Relaxed structures from a DFT study of interstitial Cl in amorphous InGaZnO4 of low density (5.53 g/cm³)

They can include metastable forms and reference structures, such as a clean host or a free molecule. Learned potentials proposed many of the starting structures, and made any amorphous part.

A periodic cell (ClGa24In24O96Zn24, charge -1), relaxed in r2SCAN:
169
Lattice="13.157 0 0 0 13.157 0 0 0 13.157" pbc="T T T"
O 0.287 9.658 0.021
O 10.491 9.839 0.145
O 8.92 4.835 0.304
Zn 3.625 12.91 0.267
In 4.856 8.476 0.368
Zn 0.388 13.1 0.359
O 3.402 1.627 0.627
Zn 5.006 2.864 0.58
O 2.587 4.85 0.623
O 6.48 1.654 0.679
Ga 9.537 13.153 0.667
In 7.925 3.107 0.824
In 2.247 10.248 0.758
O 10.85 6.919 0.89
In 6.302 11.466 0.929
Zn 9.471 8.335 1.014
In 6.893 6.183 1.055
Ga 12.042 10.239 1.121
O 3.153 8.512 1.481
O 4.093 11.457 1.456
O 12.43 11.992 1.53
O 5.939 4.364 1.645
In 10.568 4.832 1.646
O 0.681 6.383 1.62
Ga 0.1 2.475 1.797
O 11.557 2.961 1.982
O 5.869 7.823 2.148
O 1.005 0.919 2.31
O 9.79 0.309 2.39
Zn 2.707 1.943 2.431
Ga 1.975 5.323 2.356
Zn 12.29 7.236 2.361
O 11.923 9.145 2.634
O 1.454 10.695 2.632
O 1.417 3.527 2.696
O 8.93 3.559 2.731
O 8.131 6.322 2.67
O 9.093 8.96 2.826
O 6.791 11.003 2.803
Zn 10.216 2.087 3.045
O 4.292 2.798 3.193
Ga 4.939 4.53 3.211
O 3.59 5.802 3.163
In 4.026 8.013 3.327
O 11.512 5.642 3.35
Zn 3.715 11.84 3.359
In 0.34 12.346 3.367
In 7.444 8.097 3.696
O 5.034 0.059 3.904
Ga 10.543 9.387 3.877
O 2.018 7.973 4.127
Ga 6.616 12.197 4.131
In 8.185 5 4.231
Ga 1.812 9.816 4.213
Zn 9.972 12.709 4.18
O 3.672 10.062 4.266
O 2.217 12.594 4.428
Ga 4.677 1.7 4.654
O 5.961 4.963 4.698
Zn 1.558 3.294 4.812
Ga 12.347 4.86 4.789
O 1.09 5.254 4.822
O 5.615 8.208 4.836
O 10.133 10.917 4.796
O 12.104 13.037 4.776
O 8.048 13.128 4.781
O 10.245 1.636 4.916
O 12.79 3.027 5.068
O 8.285 6.873 5.311
O 0.485 10.457 5.257
O 2.925 2.036 5.386
O 11.084 8.43 5.361
Ga 1.845 6.816 5.537
In 8.334 1.787 5.711
O 6.059 2.136 5.725
Zn 4.972 9.907 5.705
O 6.292 11.225 5.65
Ga 11.928 1.534 5.817
Zn 5.408 6.567 5.762
O 8.307 3.838 5.929
Ga 2.223 0.395 5.958
O 11.556 5.562 6.268
O 3.505 6.52 6.294
Zn 12.696 9.084 6.264
Zn 12.833 11.94 6.287
In 10 7.058 6.513
Zn 10.059 10.427 6.642
O 0.671 7.611 6.692
O 0.563 0.479 6.776
In 6.391 3.901 6.774
Zn 7.132 12.334 6.902
O 11.899 10.671 7.421
O 8.145 0.864 7.572
O 11.294 1.653 7.552
O 5.886 5.816 7.567
O 4.404 10.248 7.586
O 3.048 13.122 7.573
In 12.971 6.04 7.805
O 9.519 8.861 7.752
O 8.55 11.284 7.79
O 6.809 8.455 7.941
O 8.935 5.986 8.081
In 3.63 6.075 8.313
Ga 4.291 11.975 8.264
Ga 7.299 6.701 8.434
O 5.887 12.855 8.373
O 0.821 2.68 8.642
O 6.431 2.988 8.61
O 1.619 5.711 8.642
O 11.357 7.112 8.558
Ga 8.09 9.729 8.643
Zn 9.34 12.919 8.594
Ga 5.223 9.088 8.729
Ga 12.117 2.724 8.761
In 1.455 0.743 8.867
Ga 6.855 1.207 8.987
O 11.883 4.545 8.96
Ga 10.383 5.589 9.22
Zn 12.222 11.409 9.191
Zn 10.716 8.716 9.32
O 3.848 4.366 9.413
O 4.026 7.872 9.409
Zn 1.86 4.037 9.567
O 0.667 12.225 9.715
Cl 9.178 3.585 9.94
O 10.599 12.328 9.861
O 6.284 9.914 10.002
O 3.76 11.723 10.053
O 8.231 0.588 10.256
O 7.155 6.808 10.271
In 5.484 3.587 10.414
O 8.971 9.573 10.373
O 11.837 2.073 10.511
O 1.462 9.345 10.515
O 11.771 9.832 10.515
O 2.601 1.335 10.613
O 5.748 1.476 10.619
Zn 4.215 0.357 10.754
Zn 1.932 11.323 10.819
O 10.062 6.345 10.93
Ga 2.906 8.267 10.861
In 10.194 1.024 11.069
Zn 5.072 10.791 11.321
O 1.112 4.094 11.402
In 7.387 8.612 11.4
In 8.241 5.468 11.545
Ga 13.105 8.994 11.492
In 10.192 10.946 11.544
O 2.648 6.663 11.72
O 12.792 7.199 11.701
Zn 12.497 3.242 11.838
O 6.834 4.043 11.942
O 3.679 9.499 12.034
In 7.094 0.669 12.082
O 4.158 3.708 12.112
In 2.286 2.584 12.253
Ga 11.241 6.404 12.319
O 5.3 12.503 12.334
O 10.79 12.717 12.523
Ga 3.85 5.487 12.571
In 0.906 5.807 12.716
O 1.924 12.064 12.736
O 5.299 6.561 12.803
O 6.301 9.784 12.79
O 9.088 1.624 12.868
O 11.992 4.786 12.886
O 8.117 7.437 12.943
O 0.36 1.964 13.13
O 8.07 12.193 13.129

A periodic cell (ClGa24In24O96Zn24, charge -1), relaxed in HSE06:
169
Lattice="13.157 0 0 0 13.157 0 0 0 13.157" pbc="T T T"
O 0.28 9.674 0.03
O 10.485 9.842 0.158
O 9.015 4.789 0.257
Zn 3.628 12.917 0.265
In 4.826 8.498 0.371
Zn 0.406 13.106 0.364
O 3.419 1.645 0.61
Zn 5.022 2.897 0.552
O 2.595 4.863 0.604
O 6.505 1.706 0.651
Ga 9.51 13.143 0.665
In 7.959 3.127 0.789
In 2.223 10.272 0.793
O 10.851 6.903 0.881
In 6.284 11.46 0.931
In 6.825 6.206 1.043
Zn 9.475 8.318 1.022
Ga 12.035 10.248 1.133
O 3.146 8.553 1.494
O 4.08 11.467 1.462
O 12.447 11.996 1.533
O 5.911 4.391 1.636
In 10.604 4.812 1.633
O 0.699 6.393 1.601
Ga 0.118 2.482 1.789
O 11.574 2.951 1.977
O 5.843 7.84 2.145
O 1.025 0.933 2.303
Ga 1.99 5.333 2.328
Zn 12.297 7.232 2.338
O 9.802 0.301 2.376
Zn 2.725 1.979 2.406
O 8.069 6.289 2.644
O 11.895 9.141 2.631
O 1.422 3.546 2.686
O 8.939 3.566 2.707
O 1.428 10.695 2.66
O 9.075 8.929 2.842
O 6.775 11.061 2.803
Zn 10.211 2.081 3.028
O 4.276 2.833 3.227
Ga 4.933 4.551 3.209
O 3.584 5.822 3.155
O 11.535 5.628 3.329
In 4.021 8.032 3.329
Zn 3.727 11.852 3.374
In 0.353 12.377 3.362
In 7.438 8.046 3.689
O 5.017 0.108 3.886
Ga 10.525 9.385 3.882
Ga 6.591 12.25 4.128
In 8.174 4.976 4.205
O 2.042 7.987 4.159
Ga 1.824 9.831 4.237
Zn 9.939 12.705 4.167
O 3.682 10.067 4.265
O 2.212 12.589 4.438
Ga 4.666 1.729 4.673
O 5.965 4.968 4.688
O 8.034 0.001 4.764
Zn 1.556 3.303 4.82
Ga 12.353 4.863 4.782
O 5.626 8.198 4.832
O 10.124 10.919 4.79
O 12.133 13.046 4.776
O 10.236 1.62 4.903
O 1.087 5.255 4.857
O 12.783 3.03 5.057
O 8.324 6.84 5.27
O 0.522 10.438 5.313
O 2.914 2.032 5.398
O 11.06 8.459 5.39
Ga 1.849 6.816 5.551
In 8.344 1.777 5.731
O 6.045 2.149 5.748
Zn 4.992 9.906 5.699
O 6.221 11.308 5.651
Ga 11.915 1.539 5.795
Zn 5.397 6.554 5.762
O 8.296 3.819 5.899
Ga 2.228 0.388 5.966
O 11.554 5.573 6.249
O 3.507 6.52 6.309
Zn 12.701 9.079 6.285
Zn 12.849 11.936 6.283
In 10 7.047 6.506
Zn 10.072 10.401 6.639
O 0.667 7.595 6.704
O 0.587 0.456 6.801
In 6.409 3.899 6.781
Zn 7.109 12.332 6.93
O 11.893 10.684 7.429
O 11.308 1.659 7.528
O 8.137 0.85 7.579
O 5.906 5.805 7.561
O 4.428 10.238 7.592
O 3.065 13.113 7.574
In 12.962 6.021 7.792
O 9.527 8.845 7.768
O 8.524 11.253 7.786
O 6.815 8.447 7.962
O 8.94 5.991 8.073
In 3.615 6.069 8.314
Ga 4.298 11.961 8.263
Ga 7.304 6.69 8.443
O 5.88 12.862 8.414
O 6.44 2.995 8.618
O 1.616 5.655 8.581
O 11.366 7.089 8.557
Zn 9.289 12.864 8.629
O 0.814 2.639 8.681
Ga 5.225 9.073 8.74
Ga 8.104 9.701 8.653
Ga 12.114 2.705 8.759
In 1.471 0.718 8.864
O 11.87 4.526 8.927
Ga 6.859 1.219 8.996
Ga 10.383 5.573 9.213
Zn 12.22 11.405 9.2
Zn 10.722 8.683 9.333
O 3.872 4.382 9.416
O 4.008 7.866 9.393
Zn 1.873 4.014 9.551
O 0.662 12.229 9.731
Cl 9.155 3.615 9.947
O 10.586 12.307 9.877
O 6.266 9.886 10.025
O 3.761 11.722 10.048
O 8.231 0.59 10.264
O 7.178 6.815 10.275
In 5.509 3.607 10.416
O 8.954 9.569 10.393
O 11.786 2.086 10.513
O 1.458 9.343 10.526
O 11.77 9.81 10.525
O 2.618 1.321 10.608
O 5.768 1.502 10.634
Zn 4.246 0.36 10.722
Zn 1.936 11.322 10.822
O 10.087 6.343 10.925
Ga 2.904 8.268 10.854
In 10.189 0.996 11.079
Zn 5.064 10.791 11.325
O 1.136 4.081 11.397
In 7.371 8.608 11.413
Ga 13.111 8.991 11.51
In 10.207 10.917 11.545
In 8.267 5.494 11.561
O 2.633 6.66 11.694
O 12.801 7.202 11.723
Zn 12.522 3.226 11.829
O 6.823 4.116 11.954
O 3.679 9.49 12.023
In 7.091 0.668 12.089
O 4.159 3.723 12.09
In 2.307 2.574 12.23
Ga 11.255 6.386 12.319
O 5.297 12.507 12.333
Ga 3.839 5.496 12.539
O 10.751 12.686 12.524
In 0.912 5.796 12.703
O 1.929 12.057 12.748
O 5.259 6.596 12.798
O 6.295 9.776 12.81
O 9.089 1.61 12.857
O 12.034 4.785 12.877
O 8.096 7.414 12.945
O 0.386 1.967 13.127
O 8.029 12.211 13.15
